Relaxed crystal structures

Rb4Au2Te (I4/mmm), relaxed in r2SCAN:
{"group": "I4/mmm", "cell": {"a": 5.872, "c": 17.105}, "sites": [["Te", "2a", 0, 0, 0], ["Au", "4e", 0, 0, 0.2582], ["Rb", "8g", 0, 0.5, 0.1303]]}

RbKTe2 (P-62m), relaxed in r2SCAN:
{"group": "P-62m", "cell": {"a": 9.758, "c": 6.67}, "sites": [["K", "3f", 0.3192, 0, 0], ["Rb", "3g", 0.651, 0, 0.5], ["Te", "2e", 0, 0, 0.2891], ["Te", "4h", "1/3", "2/3", 0.2097]]}

CsRbTe2 (P-62m), relaxed in r2SCAN:
{"group": "P-62m", "cell": {"a": 10.353, "c": 6.684}, "sites": [["Cs", "3f", 0.3191, 0, 0], ["Rb", "3g", 0.6551, 0, 0.5], ["Te", "2e", 0, 0, 0.2919], ["Te", "4h", "1/3", "2/3", 0.211]]}
